Relaxed crystal structures

Na4CoO4 (P-1), relaxed in r2SCAN:
{"group": "P-1", "cell": {"a": 5.672, "b": 5.653, "c": 8.593, "alpha": 80.82, "beta": 71.41, "gamma": 68.29}, "sites": [["Na", "2i", 0.0211, 0.2684, 0.4299], ["Na", "2i", 0.0991, 0.7454, 0.18], ["Na", "2i", 0.2623, 0.252, 0.0139], ["Na", "2i", 0.4484, 0.2418, 0.6029], ["Co", "2i", 0.3431, 0.7197, 0.7541], ["O", "2i", 0.1337, 0.5263, 0.8041], ["O", "2i", 0.2065, 0.9755, 0.617], ["O", "2i", 0.3335, 0.478, 0.3611], ["O", "2i", 0.3453, 0.8545, 0.9276]]}

Na2MnSiO4 (Pc), relaxed in r2SCAN:
{"group": "Pn", "cell": {"a": 6.959, "b": 5.624, "c": 5.319, "beta": 89.76}, "sites": [["Na", "2a", 0.125, 0.1804, 0.49], ["Na", "2a", 0.3803, 0.665, 0.4863], ["Mn", "2a", 0.1333, 0.8185, -0.0032], ["Si", "2a", 0.3786, 0.3157, 0.0023], ["O", "2a", 0.0725, 0.795, 0.3713], ["O", "2a", 0.1855, 0.1678, 0.9178], ["O", "2a", 0.9006, 0.7043, 0.8078], ["O", "2a", 0.3569, 0.596, 0.9213]]}

Na2BeCoO4 (Pc), relaxed in r2SCAN:
{"group": "Pn", "cell": {"a": 6.962, "b": 5.233, "c": 5.078, "beta": 89.86}, "sites": [["Na", "2a", 0.125, 0.1937, 0.49], ["Na", "2a", 0.3805, 0.6824, 0.4883], ["Co", "2a", 0.1287, 0.8101, 0.0086], ["Be", "2a", 0.3767, 0.3096, 0.0093], ["O", "2a", 0.0717, 0.777, 0.3507], ["O", "2a", 0.1854, 0.1395, 0.9395], ["O", "2a", 0.9219, 0.7217, 0.8254], ["O", "2a", 0.334, 0.6128, 0.9416]]}

Na5Rh2RuO8 (C2/m), relaxed in r2SCAN:
{"group": "C2/m", "cell": {"a": 10.778, "b": 6.259, "c": 5.486, "beta": 109.67}, "sites": [["Ru", "2a", 0, 0, 0], ["Na", "2b", 0, 0.5, 0], ["Rh", "4e", 0.25, 0.25, 0], ["Na", "4h", 0, 0.2577, 0.5], ["Na", "4i", 0.2558, 0, 0.5208], ["O", "4i", 0.1307, 0, 0.8017], ["O", "4i", 0.6468, 0, 0.7929], ["O", "8j", 0.1223, 0.2229, 0.2078]]}

Na5Rh2OsO8 (C2/m), relaxed in r2SCAN:
{"group": "C2/m", "cell": {"a": 10.692, "b": 6.308, "c": 5.53, "beta": 109.74}, "sites": [["Os", "2a", 0, 0, 0], ["Na", "2b", 0, 0.5, 0], ["Rh", "4e", 0.25, 0.25, 0], ["Na", "4h", 0, 0.2646, 0.5], ["Na", "4i", 0.2574, 0, 0.5232], ["O", "4i", 0.1285, 0, 0.8049], ["O", "4i", 0.6433, 0, 0.7836], ["O", "8j", 0.1198, 0.22, 0.2098]]}

Na5Co2OsO8 (C2/m), relaxed in r2SCAN:
{"group": "C2/m", "cell": {"a": 10.453, "b": 6.036, "c": 5.518, "beta": 109.04}, "sites": [["Os", "2a", 0, 0, 0], ["Na", "2b", 0, 0.5, 0], ["Co", "4e", 0.25, 0.25, 0], ["Na", "4h", 0, 0.2638, 0.5], ["Na", "4i", 0.2566, 0, 0.5204], ["O", "4i", 0.1332, 0, 0.8054], ["O", "4i", 0.6505, 0, 0.8007], ["O", "8j", 0.1247, 0.2252, 0.2058]]}

Na5Al2OsO8 (C2/m), relaxed in r2SCAN:
{"group": "C2/m", "cell": {"a": 10.534, "b": 5.967, "c": 5.534, "beta": 108.53}, "sites": [["Os", "2a", 0, 0, 0], ["Na", "2b", 0, 0.5, 0], ["Al", "4e", 0.25, 0.25, 0], ["Na", "4h", 0, 0.2637, 0.5], ["Na", "4i", 0.2554, 0, 0.513], ["O", "4i", 0.1293, 0, 0.7968], ["O", "4i", 0.6553, 0, 0.813], ["O", "8j", 0.1261, 0.2276, 0.201]]}

Na3Cu2O4 (P21/c), relaxed in r2SCAN:
{"group": "P2_1/c", "cell": {"a": 5.641, "b": 11.023, "c": 8.229, "beta": 112.78}, "sites": [["Cu", "4e", -0.0347, 0.0799, 0.2242], ["Cu", "4e", -0.0024, 0.3316, 0.236], ["O", "4e", 0.2178, 0.206, 0.2656], ["O", "4e", 0.2619, 0.4433, 0.3056], ["O", "4e", 0.2633, 0.7183, 0.3294], ["O", "4e", 0.2261, 0.9562, 0.2877], ["Na", "4e", 0.3661, 0.1099, 0.5467], ["Na", "4e", 0.3969, 0.4189, 0.6215], ["Na", "4e", 0.3917, 0.6981, 0.6236]]}

Na3CoO4 (P-1), relaxed in r2SCAN:
{"group": "P-1", "cell": {"a": 5.703, "b": 5.811, "c": 6.857, "alpha": 92.43, "beta": 85.39, "gamma": 68.34}, "sites": [["Na", "2i", 0.4823, 0.2521, 0.0885], ["Na", "2i", 0.9959, 0.7437, 0.1467], ["Na", "2i", 0.5054, 0.8007, 0.3649], ["Co", "2i", 0.9122, 0.2495, 0.2847], ["O", "2i", 0.7167, 0.0844, 0.3422], ["O", "2i", 0.7485, 0.489, 0.1317], ["O", "2i", 0.2071, 0.0472, 0.1603], ["O", "2i", 0.9223, 0.4288, 0.5217]]}

Na5CoO4F2 (P-1), relaxed in r2SCAN:
{"group": "P-1", "cell": {"a": 5.71, "b": 5.721, "c": 10.235, "alpha": 92.8, "beta": 85, "gamma": 69.45}, "sites": [["Na", "2i", 0.4395, 0.7885, 0.7341], ["Na", "2i", 0.9527, 0.279, 0.744], ["Na", "2i", 0.4514, 0.3401, 0.8969], ["Na", "2i", 0.9844, 0.7612, 0.5728], ["Na", "2i", 0.4824, 0.2637, 0.586], ["Co", "2i", 0.8814, 0.7755, 0.8537], ["O", "2i", 0.6886, 0.6038, 0.8922], ["O", "2i", 0.7184, 0.0187, 0.7542], ["O", "2i", 0.1675, 0.5707, 0.7614], ["O", "2i", 0.9243, 0.926, 0.0148], ["F", "2i", 0.2357, 0.018, 0.5812], ["F", "2i", 0.7279, 0.5094, 0.5776]]}

Na5CoO4F2 (P-1), relaxed in HSE06:
{"group": "P-1", "cell": {"a": 5.76, "b": 5.761, "c": 10.299, "alpha": 93.53, "beta": 84.44, "gamma": 69.5}, "sites": [["Na", "2i", 0.4321, 0.797, 0.737], ["Na", "2i", 0.9458, 0.2859, 0.7455], ["Na", "2i", 0.4369, 0.3576, 0.8953], ["Na", "2i", 0.9817, 0.7637, 0.573], ["Na", "2i", 0.4807, 0.2666, 0.5851], ["Co", "2i", 0.8728, 0.7862, 0.8545], ["O", "2i", 0.6831, 0.6165, 0.8924], ["O", "2i", 0.7139, 0.0252, 0.7582], ["O", "2i", 0.1565, 0.5826, 0.7622], ["O", "2i", 0.9244, 0.9282, 0.0149], ["F", "2i", 0.2346, 0.0226, 0.5824], ["F", "2i", 0.7245, 0.5103, 0.5774]]}

Na4CoO4F (C2/m), relaxed in r2SCAN:
{"group": "C2/m", "cell": {"a": 9.438, "b": 6.509, "c": 8.784, "beta": 103.95}, "sites": [["Na", "8j", 0.0384, 0.2433, 0.6888], ["Na", "4i", 0.3657, 0, 0.8756], ["Na", "4i", 0.7452, 0, 0.4847], ["Co", "4i", 0.7855, 0, 0.8242], ["O", "4i", 0.6155, 0, 0.8708], ["O", "8j", 0.7979, 0.2254, 0.7104], ["O", "4i", 0.9296, 0, 0.0168], ["F", "2c", 0, 0, 0.5], ["F", "2d", 0, 0.5, 0.5]]}

Na5CoO4F2 (P-1), relaxed in r2SCAN:
{"group": "P-1", "cell": {"a": 5.697, "b": 5.73, "c": 20.352, "alpha": 92.23, "beta": 85.74, "gamma": 69.4}, "sites": [["Na", "2i", 0.4179, 0.8028, 0.1974], ["Na", "2i", 0.9317, 0.2936, 0.202], ["Na", "2i", 0.4394, 0.3456, 0.2802], ["Na", "2i", 0.9577, 0.7804, 0.1164], ["Na", "2i", 0.4574, 0.2817, 0.123], ["Na", "2i", 0.9847, 0.2612, 0.0406], ["Na", "2i", 0.4863, 0.7602, 0.0394], ["Na", "2i", 0.5179, 0.2461, 0.4688], ["Na", "2i", 0.0035, 0.7575, 0.4515], ["Na", "2i", 0.5022, 0.6962, 0.3799], ["Co", "2i", 0.8646, 0.7864, 0.2573], ["Co", "2i", 0.084, 0.2527, 0.4037], ["O", "2i", 0.6718, 0.6149, 0.2769], ["O", "2i", 0.6977, 0.0315, 0.2072], ["O", "2i", 0.1488, 0.5838, 0.2114], ["O", "2i", 0.9067, 0.9401, 0.3375], ["O", "2i", 0.2776, 0.424, 0.3846], ["O", "2i", 0.2507, 0.0106, 0.4548], ["O", "2i", 0.795, 0.4517, 0.447], ["O", "2i", 0.059, 0.0881, 0.3229], ["F", "2i", 0.2087, 0.0367, 0.1203], ["F", "2i", 0.7035, 0.5271, 0.1191], ["F", "2i", 0.7353, 0.0113, 0.0395], ["F", "2i", 0.2365, 0.5091, 0.0403]]}

Na5CoO4F2 (C2/c), relaxed in r2SCAN:
{"group": "C2/c", "cell": {"a": 9.391, "b": 6.519, "c": 20.341, "beta": 88.61}, "sites": [["Na", "8f", 0.6146, 0.1311, 0.1185], ["Na", "8f", 0.615, 0.6173, 0.1204], ["Na", "8f", 0.3952, 0.8756, 0.1974], ["Na", "8f", 0.8724, 0.875, 0.0364], ["Na", "8f", 0.3733, 0.8753, 0.0426], ["Co", "8f", 0.8283, 0.8765, 0.1766], ["O", "8f", 0.6459, 0.8768, 0.1958], ["O", "8f", 0.8689, 0.1007, 0.1284], ["O", "8f", 0.8684, 0.6511, 0.129], ["O", "8f", 0.9251, 0.8788, 0.2573], ["F", "8f", 0.1267, 0.8746, 0.0404], ["F", "8f", 0.6186, 0.8762, 0.039]]}
